Relaxed point defects in Cd3Al2Si3O12 (Ia-3d)

Each is one defect in a periodic cell, named by the atoms that it adds and removes. Nearby atoms may have rearranged, and its site needn't be the most stable one. Unless it was free, the lattice is the bulk crystal's, which may come from another functional.

One O vacancy (Al8Cd12O47Si12, charge +2), loosely relaxed in r2SCAN:
79
Lattice="5.9119 5.9119 -5.9119 5.9119 5.9119 5.9119 5.9119 -5.9119 -5.9119" pbc="T T T"
O 11.308 0.551 -10.069
Si 10.288 0.003 -8.924
Al 14.748 2.958 -8.842
O 12.972 2.393 -8.418
O 9.293 1.196 -8.316
Si 11.819 2.942 -7.377
O 8.276 4.002 -7.258
O 7.712 -0.437 -6.457
O 6.406 -4.148 -6.353
O 12.354 4.125 -6.364
O 11.306 1.758 -6.307
Al 11.746 -0.06 -6.144
Si 8.876 -1.464 -5.912
Cd 8.839 1.488 -5.923
Cd 14.755 4.409 -5.882
Si 8.897 4.591 -5.823
O 6.475 1.801 -5.49
O 10.065 -0.412 -5.382
O 13.614 6.363 -5.381
O 7.671 5.563 -5.34
O 9.318 3.376 -4.838
O 8.344 -2.471 -4.728
O 14.172 2.387 -4.63
Cd 5.931 -2.939 -4.448
Si 5.921 2.971 -4.45
Cd 11.834 3.074 -4.431
O 6.388 -0.535 -4.159
O 11.398 5.39 -4.105
O 8.431 1.158 -3.503
O 15.174 4.735 -3.511
O 9.325 7.102 -3.458
O 4.729 2.439 -3.437
O 7.085 3.485 -3.41
O 13.013 8.41 -3.359
Cd 4.515 0.061 -3.07
Si 7.402 -0.012 -2.962
Cd 10.338 -0.026 -2.987
Al 8.853 2.933 -2.977
Cd 7.373 5.925 -3.006
Al 2.958 2.926 -2.922
Si 10.345 5.917 -2.95
Cd 13.285 5.911 -2.941
O 10.674 2.391 -2.59
O 4.715 -2.455 -2.474
O 13.032 3.408 -2.484
O 9.312 4.722 -2.485
O 8.403 -1.19 -2.417
O 2.605 0.964 -2.224
O 5.426 5.344 -1.882
O 6.372 0.529 -1.794
O 11.367 6.448 -1.775
Cd 5.931 2.917 -1.483
Si 11.824 2.913 -1.494
Cd 11.669 8.787 -1.469
O 8.338 2.505 -1.201
O 3.518 3.428 -1.17
O 9.31 8.404 -1.113
O 10.018 0.42 -0.589
O 11.292 4.118 -0.5
O 4.194 -0.364 -0.395
O 7.62 6.332 -0.438
Cd 8.885 4.425 -0.061
Al 5.951 0.038 0.01
Al 11.759 0.033 0.006
Si 8.868 1.455 -0.046
Al 11.829 5.894 -0.023
Cd 3.017 1.555 0.074
Si 8.816 7.351 0.059
O 11.311 10.053 0.424
O 5.453 1.841 0.47
O 6.402 4.25 0.522
O 10.048 6.358 0.504
O 9.43 2.47 1.114
Si 5.924 3.021 1.511
O 8.498 4.698 2.279
O 4.715 3.496 2.53
Al 8.93 2.916 2.813
Si 7.816 5.401 3.572
O 6.269 5.425 4.02

One O vacancy (Al8Cd12O47Si12, charge +1, atomic moments summing to 0.5 μB), loosely relaxed in r2SCAN:
79
Lattice="5.9119 5.9119 -5.9119 5.9119 5.9119 5.9119 5.9119 -5.9119 -5.9119" pbc="T T T"
O 11.314 0.554 -10.049
Si 10.301 0.002 -8.892
O 12.991 2.435 -8.439
O 9.284 1.199 -8.326
Si 11.819 2.966 -7.409
O 8.299 3.984 -7.262
O 7.683 -0.447 -6.488
O 11.251 1.763 -6.431
O 6.401 -4.14 -6.347
O 12.353 4.102 -6.345
Al 11.739 -0.023 -6.054
Si 8.838 -1.49 -5.951
Cd 8.854 1.474 -5.911
Cd 14.762 4.418 -5.904
Al 11.865 5.915 -5.885
Si 8.896 4.582 -5.82
O 10.014 -0.452 -5.463
O 6.474 1.814 -5.495
O 13.616 6.355 -5.367
O 7.673 5.555 -5.327
O 9.307 3.377 -4.825
O 8.324 -2.483 -4.748
O 14.219 2.419 -4.648
Cd 5.934 -2.932 -4.452
Cd 11.828 2.837 -4.431
Si 5.918 2.969 -4.436
O 6.413 -0.511 -4.155
O 11.387 5.35 -4.095
O 8.433 1.189 -3.498
O 15.191 4.732 -3.486
O 9.327 7.107 -3.469
O 4.737 2.419 -3.419
O 7.075 3.494 -3.399
O 13.012 8.4 -3.364
Cd 4.525 0.045 -3.051
Cd 10.505 0.099 -3.147
Si 7.441 -0.001 -2.957
Al 8.841 2.952 -2.958
Si 10.34 5.915 -2.954
Cd 13.279 5.886 -2.953
Cd 7.366 5.952 -2.975
Al 8.859 -2.926 -2.949
Al 2.952 2.917 -2.93
O 4.723 -2.416 -2.516
O 10.615 2.483 -2.497
O 13.024 3.399 -2.481
O 9.279 4.751 -2.465
O 8.468 -1.161 -2.438
O 2.596 0.952 -2.23
O 6.393 0.503 -1.781
O 5.439 5.356 -1.842
O 11.359 6.455 -1.78
Cd 5.922 2.923 -1.47
Si 11.816 2.941 -1.472
Cd 11.669 8.816 -1.471
O 8.303 2.508 -1.182
O 3.496 3.386 -1.187
O 9.324 8.406 -1.13
O 10.016 0.428 -0.575
O 11.296 4.142 -0.464
O 4.195 -0.375 -0.397
O 7.624 6.356 -0.443
Cd 8.867 4.433 -0.056
Al 11.752 0.032 0.017
Si 8.863 1.456 -0.042
Al 11.829 5.911 -0.02
Si 8.83 7.361 0.05
Cd 3.013 1.537 0.077
O 5.451 1.81 0.474
O 6.405 4.214 0.487
O 10.052 6.362 0.51
O 11.292 10.052 0.455
O 9.425 2.477 1.114
Si 5.927 3.004 1.498
O 8.479 4.694 2.278
O 4.724 3.487 2.509
Al 8.924 2.917 2.814
Si 7.792 5.397 3.569
O 6.274 5.368 4.111

One Al vacancy (Al7Cd12O48Si12, charge -3), relaxed in r2SCAN:
79
Lattice="5.9119 5.9119 -5.9119 5.9119 5.9119 5.9119 5.9119 -5.9119 -5.9119" pbc="T T T"
O 11.288 0.643 -9.856
Si 10.316 0.011 -8.777
O 13.018 2.439 -8.438
O 9.234 1.159 -8.254
Si 11.845 2.949 -7.43
O 8.419 3.406 -7.091
O 6.555 -3.942 -6.45
O 7.676 -0.509 -6.435
O 11.303 1.764 -6.423
O 12.348 4.114 -6.377
Si 8.861 -1.516 -5.894
Al 5.914 0.001 -5.912
Cd 8.852 1.444 -5.895
Si 8.961 4.406 -5.901
Cd 14.994 4.512 -5.857
O 10.027 -0.464 -5.39
O 6.512 1.722 -5.442
O 7.88 5.377 -5.269
O 13.547 6.383 -5.314
O 14.285 2.554 -4.754
O 9.485 3.322 -4.756
O 8.352 -2.524 -4.72
Cd 5.858 -3.167 -4.515
Cd 11.844 2.94 -4.469
Si 5.902 2.866 -4.405
O 12.296 0.6 -4.191
O 6.379 -0.522 -4.114
O 11.315 5.391 -4.15
O 8.467 1.16 -3.453
O 9.301 7.105 -3.474
O 7.093 3.408 -3.404
O 15.228 4.734 -3.409
O 12.984 8.373 -3.359
O 4.757 2.342 -3.32
Cd 7.313 5.857 -3.169
Al 2.957 -2.954 -2.956
Al 2.958 2.958 -2.957
Al 8.869 2.958 -2.958
Si 10.308 5.932 -2.965
Cd 13.267 5.932 -2.974
Cd 4.472 -0.017 -2.939
Si 7.431 -0.018 -2.949
Cd 10.427 0.057 -2.744
O 4.755 -2.459 -2.554
O 12.982 3.572 -2.593
O 2.51 1.182 -2.505
O 10.644 2.505 -2.509
O 9.272 4.754 -2.46
O 8.439 -1.191 -2.439
O 6.425 0.523 -1.763
O 11.359 6.436 -1.799
O 5.443 5.315 -1.721
Si 11.835 3.049 -1.51
Cd 5.895 2.974 -1.443
Cd 11.881 9.081 -1.398
O 8.255 2.592 -1.159
O 3.453 3.359 -1.159
O 9.387 8.437 -1.193
O 4.193 -0.469 -0.599
O 9.857 0.538 -0.642
O 11.227 4.192 -0.471
O 7.712 6.378 -0.524
Cd 2.744 1.398 -0.055
Al 5.913 0.001 0
Si 8.778 1.511 -0.01
Cd 8.887 4.469 -0.019
Al 5.913 5.913 0
Si 8.878 7.43 -0.019
O 5.391 1.8 0.464
O 6.436 4.151 0.51
O 10.062 6.422 0.522
O 11.182 9.857 0.535
O 9.321 2.51 1.18
Si 5.895 2.966 1.517
O 8.506 4.756 2.34
O 4.721 3.475 2.524
Si 7.423 5.903 2.864
Al 2.958 2.957 2.955
O 6.451 5.271 3.943

One Al vacancy (Al7Cd12O48Si12, charge -2, atomic moments summing to 0.9 μB), relaxed in r2SCAN:
79
Lattice="5.9119 5.9119 -5.9119 5.9119 5.9119 5.9119 5.9119 -5.9119 -5.9119" pbc="T T T"
O 11.298 0.639 -9.865
Si 10.311 0.009 -8.779
O 13.016 2.435 -8.436
O 9.239 1.161 -8.261
Si 11.842 2.947 -7.427
O 8.404 3.41 -7.093
O 6.547 -3.96 -6.442
O 7.676 -0.503 -6.435
O 11.301 1.763 -6.418
O 12.336 4.119 -6.378
Si 8.859 -1.513 -5.893
Al 5.913 0.001 -5.912
Cd 8.858 1.443 -5.897
Si 8.955 4.399 -5.903
Cd 14.975 4.505 -5.858
O 6.506 1.738 -5.451
O 10.031 -0.465 -5.393
O 7.872 5.39 -5.272
O 13.565 6.371 -5.322
O 14.288 2.556 -4.755
O 9.476 3.328 -4.754
O 8.345 -2.523 -4.721
Cd 5.863 -3.148 -4.507
Cd 11.842 2.944 -4.471
Si 5.906 2.872 -4.399
O 12.292 0.596 -4.18
O 11.321 5.391 -4.15
O 6.38 -0.513 -4.118
O 8.466 1.16 -3.453
O 9.301 7.103 -3.48
O 7.096 3.422 -3.406
O 15.229 4.733 -3.418
O 12.986 8.372 -3.36
O 4.756 2.353 -3.327
Cd 7.319 5.86 -3.142
Al 2.958 -2.955 -2.956
Al 2.957 2.957 -2.957
Al 8.869 2.957 -2.957
Si 10.311 5.931 -2.966
Cd 13.266 5.93 -2.966
Cd 4.473 -0.016 -2.947
Si 7.428 -0.017 -2.947
Cd 10.42 0.054 -2.771
O 4.753 -2.458 -2.553
O 12.983 3.562 -2.586
O 2.51 1.182 -2.495
O 10.643 2.492 -2.507
O 9.273 4.754 -2.461
O 8.438 -1.189 -2.433
O 6.418 0.524 -1.763
O 11.359 6.427 -1.795
O 5.447 5.318 -1.733
Si 11.833 3.043 -1.514
Cd 5.897 2.97 -1.442
Cd 11.875 9.062 -1.406
O 8.263 2.586 -1.159
O 3.451 3.358 -1.158
O 9.394 8.437 -1.192
O 4.174 -0.457 -0.591
O 9.867 0.525 -0.641
O 11.233 4.176 -0.462
O 7.708 6.379 -0.52
Cd 2.763 1.408 -0.055
Al 5.913 0.001 -0.001
Si 8.784 1.516 -0.01
Cd 8.881 4.472 -0.016
Al 5.913 5.913 0
Si 8.879 7.427 -0.02
O 5.403 1.795 0.465
O 6.438 4.151 0.505
O 10.063 6.417 0.522
O 11.192 9.873 0.529
O 9.335 2.505 1.18
Si 5.897 2.967 1.514
O 8.5 4.753 2.348
O 4.722 3.479 2.523
Si 7.429 5.905 2.866
Al 2.957 2.957 2.955
O 6.441 5.276 3.952

One Si vacancy (Al8Cd12O48Si11, charge -4), loosely relaxed in r2SCAN:
79
Lattice="5.9119 5.9119 -5.9119 5.9119 5.9119 5.9119 5.9119 -5.9119 -5.9119" pbc="T T T"
O 11.374 0.48 -10.054
Si 10.346 -0.001 -8.869
Al 8.862 -2.944 -8.835
O 12.926 2.426 -8.458
O 9.319 1.186 -8.389
Si 11.792 2.96 -7.433
O 8.357 3.4 -7.112
O 12.417 4.136 -6.538
O 6.424 -4.155 -6.356
O 7.766 -0.412 -6.441
O 11.253 1.832 -6.354
Si 8.901 -1.436 -5.908
Al 11.83 0.033 -5.925
Al 5.951 0.059 -5.934
Cd 8.828 1.498 -5.927
Si 8.867 4.42 -5.908
Cd 14.74 4.413 -5.898
Al 5.919 5.878 -5.9
Al 11.862 5.852 -5.891
O 10.08 -0.411 -5.38
O 7.649 5.393 -5.449
O 13.677 6.323 -5.384
O 6.505 1.774 -5.288
O 8.276 -2.331 -4.73
O 14.269 2.511 -4.713
O 9.322 3.386 -4.721
Cd 5.953 -2.971 -4.454
Si 5.88 2.951 -4.392
Cd 11.787 3.03 -4.429
O 11.627 5.135 -4.316
O 6.35 -0.525 -4.12
O 12.271 0.554 -4.112
O 9.064 7.269 -3.734
O 8.43 1.163 -3.481
O 4.7 2.422 -3.367
O 7.015 3.485 -3.368
O 15.23 4.725 -3.437
Al 8.83 -2.979 -3.017
Cd 4.439 0 -2.957
Si 7.391 -0.001 -2.957
Cd 10.343 0 -2.957
Cd 7.633 5.911 -2.957
Cd 13.059 5.912 -2.956
Al 8.83 2.978 -2.896
O 4.7 -2.423 -2.547
O 10.652 2.403 -2.47
O 8.43 -1.164 -2.432
O 2.511 1.155 -2.402
O 13.042 3.418 -2.438
O 9.065 4.553 -2.179
O 6.35 0.524 -1.793
O 5.462 5.431 -1.771
O 11.627 6.688 -1.597
Cd 5.952 2.97 -1.46
Si 11.825 2.959 -1.465
Cd 11.786 8.792 -1.484
O 8.276 2.33 -1.182
O 9.321 8.436 -1.192
O 3.527 3.397 -1.124
O 4.128 -0.487 -0.553
O 10.081 0.41 -0.534
O 7.649 6.43 -0.464
O 11.371 4.146 -0.431
Cd 8.906 4.438 -0.078
Si 8.901 1.435 -0.005
Si 8.867 7.402 -0.005
Cd 2.993 1.473 0.076
O 5.459 1.765 0.429
O 6.424 4.154 0.442
O 11.253 9.991 0.441
O 10.04 6.398 0.552
O 9.439 2.514 1.123
Si 5.913 2.952 1.464
O 7.13 2.493 2.436
O 8.423 4.756 2.4
O 4.74 3.509 2.469
Al 8.862 2.943 2.922
Si 7.391 5.911 2.955
O 6.359 5.357 4.11

One Si vacancy (Al8Cd12O48Si11, charge -3, atomic moments summing to 0.9 μB), loosely relaxed in r2SCAN:
79
Lattice="5.9119 5.9119 -5.9119 5.9119 5.9119 5.9119 5.9119 -5.9119 -5.9119" pbc="T T T"
O 11.379 0.485 -10.05
Si 10.345 0 -8.869
Al 8.861 -2.946 -8.844
O 9.311 1.181 -8.382
O 12.932 2.423 -8.444
Si 11.79 2.957 -7.42
O 8.356 3.404 -7.103
O 12.403 4.134 -6.501
O 6.425 -4.146 -6.359
O 7.761 -0.431 -6.437
O 11.257 1.823 -6.345
Si 8.904 -1.453 -5.909
Al 5.956 0.041 -5.933
Al 11.831 0.025 -5.921
Cd 8.834 1.492 -5.927
Si 8.873 4.426 -5.906
Cd 14.748 4.419 -5.898
Al 5.919 5.886 -5.903
Al 11.867 5.871 -5.892
O 10.077 -0.423 -5.379
O 7.658 5.405 -5.44
O 13.674 6.341 -5.388
O 6.492 1.777 -5.321
O 8.294 -2.383 -4.736
O 14.268 2.507 -4.722
O 9.34 3.394 -4.72
Cd 5.941 -2.971 -4.449
Si 5.879 2.954 -4.405
Cd 11.8 3.023 -4.422
O 11.629 5.156 -4.288
O 6.357 -0.53 -4.125
O 12.269 0.552 -4.113
O 9.061 7.242 -3.716
O 8.425 1.168 -3.48
O 4.705 2.425 -3.376
O 7.02 3.49 -3.381
O 15.223 4.731 -3.443
Al 8.827 -2.975 -2.993
Cd 4.44 0 -2.958
Si 7.39 0 -2.957
Cd 10.342 0 -2.956
Cd 7.591 5.91 -2.956
Cd 13.091 5.911 -2.957
Al 8.827 2.976 -2.918
O 4.704 -2.425 -2.536
O 10.64 2.42 -2.477
O 8.424 -1.168 -2.432
O 2.512 1.156 -2.406
O 13.036 3.427 -2.446
O 9.065 4.584 -2.202
O 6.356 0.527 -1.788
O 5.467 5.426 -1.774
O 11.629 6.665 -1.627
Cd 5.942 2.97 -1.464
Si 11.82 2.964 -1.47
Cd 11.802 8.799 -1.49
O 8.293 2.378 -1.178
O 9.34 8.428 -1.194
O 3.523 3.389 -1.134
O 4.141 -0.479 -0.538
O 10.077 0.421 -0.534
O 7.657 6.419 -0.472
O 11.348 4.147 -0.437
Cd 8.892 4.445 -0.062
Si 8.904 1.451 -0.005
Si 8.872 7.397 -0.008
Cd 2.98 1.465 0.055
O 5.435 1.764 0.437
O 6.424 4.145 0.446
O 11.257 10 0.433
O 10.052 6.39 0.536
O 9.435 2.521 1.133
Si 5.908 2.948 1.469
O 7.124 2.483 2.444
O 8.424 4.755 2.404
O 4.728 3.492 2.476
Al 8.861 2.946 2.93
Si 7.39 5.911 2.955
O 6.358 5.359 4.112

One interstitial O atom (Al8Cd12O49Si12, charge -2), loosely relaxed in r2SCAN:
81
Lattice="5.9119 5.9119 -5.9119 5.9119 5.9119 5.9119 5.9119 -5.9119 -5.9119" pbc="T T T"
O 11.264 0.052 -10.223
Al 8.882 -2.911 -8.867
Al 8.877 2.96 -8.857
Si 10.424 0.139 -8.812
O 11.479 1.497 -8.57
O 9.139 1.168 -8.298
O 13.195 2.851 -8.285
Si 11.762 2.827 -7.478
O 8.303 3.434 -7.079
O 7.685 -0.488 -6.424
O 6.407 -4.144 -6.335
O 12.253 4.108 -6.337
O 11.257 1.793 -6.203
Si 8.871 -1.489 -5.905
Al 5.924 -0.029 -5.886
Al 11.81 0.005 -5.921
Cd 8.879 1.481 -5.93
Cd 14.764 4.435 -5.907
Si 8.861 4.455 -5.921
Al 11.818 5.879 -5.934
O 6.47 1.715 -5.439
O 7.677 5.469 -5.412
O 13.604 6.357 -5.412
O 10.03 -0.468 -5.347
O 8.362 -2.504 -4.719
O 14.272 2.518 -4.745
O 9.38 3.448 -4.738
Si 5.912 2.94 -4.483
Cd 5.966 -2.974 -4.362
Cd 11.833 3.004 -4.435
O 6.403 -0.548 -4.113
O 12.301 0.535 -4.143
O 11.35 5.423 -4.116
O 8.396 1.241 -3.518
O 7.067 3.505 -3.452
O 9.297 7.107 -3.46
O 4.74 2.44 -3.438
O 15.189 4.772 -3.387
O 13.005 8.345 -3.44
Si 7.43 0.027 -2.959
Cd 10.39 0.102 -2.993
Al 8.836 2.992 -2.975
Cd 13.292 5.869 -2.971
Cd 7.308 5.966 -3.005
Al 8.933 -2.874 -2.928
Cd 4.453 -0.01 -2.939
Si 10.314 5.924 -2.943
O 2.529 1.176 -2.455
O 10.625 2.466 -2.498
O 12.976 3.446 -2.486
O 4.649 -2.247 -2.441
O 8.578 -1.027 -2.442
O 9.273 4.76 -2.424
O 6.385 0.537 -1.792
O 11.361 6.402 -1.763
O 5.393 5.235 -1.692
Si 11.803 2.945 -1.45
Cd 5.889 2.987 -1.505
Cd 11.864 8.762 -1.531
O 8.33 2.525 -1.171
O 9.485 8.404 -1.161
O 3.452 3.358 -1.146
O 10.026 0.462 -0.604
O 7.693 6.4 -0.554
O 4.102 -0.39 -0.499
O 11.284 4.114 -0.414
Al 11.796 11.743 -0.064
Cd 2.924 1.482 0.026
Si 8.874 1.47 -0.016
Cd 8.848 4.435 0.016
Si 8.883 7.403 -0.011
O 11.315 9.892 0.264
O 5.404 1.792 0.422
O 6.467 4.144 0.458
O 10.035 6.346 0.537
O 9.416 2.469 1.176
Si 5.927 2.961 1.452
O 8.401 4.733 2.394
O 4.765 3.48 2.485
Si 7.41 5.918 2.935
O 6.377 5.404 4.096

One interstitial O atom (Al8Cd12O49Si12, charge -1, atomic moments summing to 0.9 μB), loosely relaxed in r2SCAN:
81
Lattice="5.9119 5.9119 -5.9119 5.9119 5.9119 5.9119 5.9119 -5.9119 -5.9119" pbc="T T T"
O 11.413 0.129 -10.147
Al 8.885 -2.919 -8.869
Si 10.404 0.092 -8.824
O 11.19 1.632 -8.606
O 13.121 2.602 -8.366
O 9.133 1.148 -8.285
Si 11.748 2.888 -7.454
O 8.319 3.425 -7.08
O 7.683 -0.482 -6.427
O 12.316 4.113 -6.378
O 6.418 -4.135 -6.339
O 11.274 1.808 -6.233
Si 8.869 -1.485 -5.909
Al 5.921 -0.014 -5.903
Al 11.815 0.012 -5.901
Cd 8.861 1.479 -5.902
Si 8.878 4.446 -5.918
Cd 14.767 4.431 -5.919
O 10.03 -0.459 -5.361
O 6.468 1.734 -5.443
O 7.696 5.46 -5.419
O 13.607 6.357 -5.401
O 8.354 -2.511 -4.73
O 14.273 2.519 -4.742
O 9.389 3.426 -4.736
Si 5.917 2.944 -4.466
Cd 5.947 -2.901 -4.422
Cd 11.838 2.996 -4.44
O 6.388 -0.539 -4.124
O 12.281 0.541 -4.135
O 11.371 5.395 -4.124
O 8.418 1.199 -3.491
O 9.314 7.087 -3.477
O 4.743 2.44 -3.423
O 7.082 3.481 -3.431
O 15.225 4.777 -3.43
O 12.996 8.353 -3.427
Cd 4.44 0.04 -2.953
Si 7.41 0.011 -2.955
Cd 10.363 0.038 -2.97
Al 8.861 2.967 -2.964
Cd 7.374 5.911 -2.969
Si 10.336 5.913 -2.953
Cd 13.288 5.863 -2.976
O 10.642 2.438 -2.505
O 12.99 3.464 -2.496
O 4.657 -2.177 -2.427
O 8.486 -1.118 -2.431
O 2.513 1.183 -2.443
O 9.305 4.743 -2.425
O 6.38 0.547 -1.791
O 11.37 6.422 -1.776
O 5.446 5.305 -1.715
Si 11.813 2.945 -1.467
Cd 5.902 2.985 -1.491
Cd 11.848 8.797 -1.511
O 8.352 2.518 -1.16
O 3.471 3.384 -1.162
O 9.445 8.41 -1.175
O 10.042 0.446 -0.55
O 4.123 -0.402 -0.487
O 7.692 6.389 -0.545
O 11.282 4.125 -0.444
Al 11.832 11.756 -0.054
Al 5.915 -0.021 -0.025
Cd 2.94 1.48 0.01
Si 8.88 1.47 0.002
Cd 8.851 4.435 0.017
Si 8.879 7.402 -0.01
O 11.303 9.932 0.318
O 5.401 1.79 0.433
O 6.456 4.144 0.456
O 10.04 6.356 0.529
O 9.42 2.473 1.198
Si 5.919 2.963 1.46
O 8.394 4.749 2.388
O 4.749 3.485 2.49
Si 7.396 5.925 2.937
Al 3.003 2.99 2.962
Al 8.854 2.992 2.966
O 6.368 5.395 4.101

One interstitial Cd atom (Al8Cd13O48Si12, charge +2), loosely relaxed in r2SCAN:
81
Lattice="5.9119 5.9119 -5.9119 5.9119 5.9119 5.9119 5.9119 -5.9119 -5.9119" pbc="T T T"
O 11.364 0.467 -10.058
Si 10.323 -0.001 -8.867
O 13.014 2.493 -8.411
O 9.315 1.178 -8.339
Si 11.823 2.959 -7.37
O 8.315 3.395 -7.077
O 6.378 -4.143 -6.37
O 7.692 -0.447 -6.442
O 11.295 1.78 -6.361
O 12.377 4.121 -6.351
Si 8.871 -1.456 -5.915
Al 11.786 0.015 -5.87
Cd 8.865 1.479 -5.91
Si 8.871 4.413 -5.915
Cd 14.76 4.433 -5.892
Al 11.867 5.875 -5.9
O 6.444 1.78 -5.459
O 10.033 -0.438 -5.36
O 7.678 5.453 -5.45
O 13.605 6.366 -5.382
O 8.406 -2.498 -4.724
O 14.249 2.501 -4.737
O 9.397 3.404 -4.736
Cd 5.547 -2.593 -4.439
Si 5.903 2.944 -4.441
Cd 11.827 2.954 -4.434
Cd 7.393 7.386 -4.432
O 6.371 -0.503 -4.141
O 12.28 0.532 -4.134
O 11.377 5.384 -4.135
O 8.414 1.177 -3.49
O 15.219 4.748 -3.511
O 4.735 2.438 -3.394
O 7.096 3.459 -3.415
O 9.33 7.102 -3.422
O 13 8.336 -3.412
Cd 4.436 0.046 -3.005
Cd 10.347 0.023 -2.979
Al 8.907 2.912 -2.971
Al 14.766 2.994 -3
Si 10.369 5.91 -2.954
Cd 13.301 5.915 -2.959
Si 7.397 0.011 -2.948
Al 14.736 8.854 -2.919
Cd 7.392 5.542 -2.588
O 4.705 -2.423 -2.451
O 2.499 1.184 -2.456
O 10.661 2.401 -2.519
O 13.001 3.485 -2.51
O 8.432 -1.144 -2.407
O 9.376 4.704 -2.424
O 6.35 0.52 -1.781
O 5.404 5.379 -1.75
O 11.387 6.466 -1.793
Cd 5.959 2.907 -1.48
Si 11.821 2.959 -1.501
Cd 11.846 8.846 -1.48
O 8.348 2.519 -1.18
O 3.49 3.465 -1.21
O 9.419 8.43 -1.147
O 10.014 0.439 -0.55
O 4.164 -0.506 -0.535
O 11.29 4.165 -0.509
O 7.685 6.371 -0.504
Cd 3.321 1.479 -0.367
Si 8.857 1.473 -0.012
Cd 8.822 4.433 0.045
Al 11.839 5.955 -0.039
Si 8.879 7.397 0.009
O 6.432 4.134 0.434
O 11.276 10.014 0.438
O 5.41 1.774 0.456
O 10.045 6.349 0.518
O 9.369 2.498 1.182
Si 5.924 2.967 1.483
O 8.432 4.735 2.434
O 4.767 3.507 2.516
Si 7.385 5.902 2.943
Al 3.047 3.048 3.045
O 6.351 5.364 4.1
Al 5.823 5.824 5.82

One interstitial Cd atom (Al8Cd13O48Si12, charge +1, atomic moments summing to 0.8 μB), loosely relaxed in r2SCAN:
81
Lattice="5.9119 5.9119 -5.9119 5.9119 5.9119 5.9119 5.9119 -5.9119 -5.9119" pbc="T T T"
O 11.301 0.444 -10.089
Si 10.31 -0.014 -8.873
O 9.309 1.173 -8.344
O 13.044 2.517 -8.346
Si 11.828 2.972 -7.355
O 8.323 3.372 -7.092
O 7.697 -0.441 -6.438
O 11.299 1.785 -6.354
O 12.37 4.135 -6.328
Si 8.883 -1.443 -5.909
Al 11.795 0.021 -5.879
Cd 8.869 1.478 -5.915
Si 8.865 4.399 -5.929
Cd 14.755 4.435 -5.887
Al 11.859 5.884 -5.893
O 6.445 1.778 -5.456
O 7.649 5.39 -5.475
O 10.046 -0.416 -5.366
O 13.603 6.37 -5.381
O 8.426 -2.435 -4.695
O 14.247 2.5 -4.736
O 9.394 3.398 -4.742
Cd 5.582 -2.626 -4.436
Si 5.897 2.945 -4.445
Cd 11.823 2.957 -4.435
Cd 7.391 7.387 -4.432
O 6.366 -0.492 -4.133
O 12.281 0.534 -4.135
O 11.384 5.387 -4.129
O 8.411 1.177 -3.491
O 15.196 4.735 -3.504
O 4.731 2.435 -3.397
O 7.088 3.445 -3.412
O 9.393 7.132 -3.399
O 13.002 8.336 -3.415
Cd 4.435 0.035 -2.993
Cd 10.347 0.027 -2.984
Al 8.897 2.921 -2.978
Al 14.761 2.985 -2.992
Cd 13.303 5.912 -2.956
Si 7.399 0.012 -2.942
Si 10.383 5.916 -2.942
Al 14.747 8.849 -2.93
Cd 7.389 5.572 -2.616
O 2.503 1.176 -2.468
O 10.646 2.409 -2.541
O 12.996 3.482 -2.517
O 4.708 -2.422 -2.441
O 8.437 -1.134 -2.389
O 9.386 4.706 -2.425
O 6.352 0.522 -1.775
O 5.393 5.38 -1.751
O 11.409 6.457 -1.779
Cd 5.948 2.92 -1.48
Si 11.81 2.952 -1.515
Cd 11.85 8.842 -1.479
O 8.347 2.517 -1.184
O 3.489 3.474 -1.207
O 9.436 8.437 -1.136
O 10.004 0.433 -0.57
O 4.161 -0.516 -0.534
O 12.268 1.738 -0.523
O 11.291 4.161 -0.518
O 7.693 6.367 -0.49
Cd 3.292 1.48 -0.341
Si 8.857 1.47 -0.017
Cd 8.833 4.434 0.035
Al 11.844 5.945 -0.03
Si 8.884 7.399 0.01
O 6.434 4.139 0.437
O 11.257 10.003 0.43
O 5.422 1.782 0.452
O 10.051 6.351 0.52
O 9.36 2.503 1.173
Si 5.924 2.973 1.485
O 8.429 4.73 2.433
O 4.777 3.525 2.523
Si 7.382 5.897 2.943
Al 3.046 3.047 3.045
O 6.344 5.345 4.089
Al 5.823 5.823 5.82
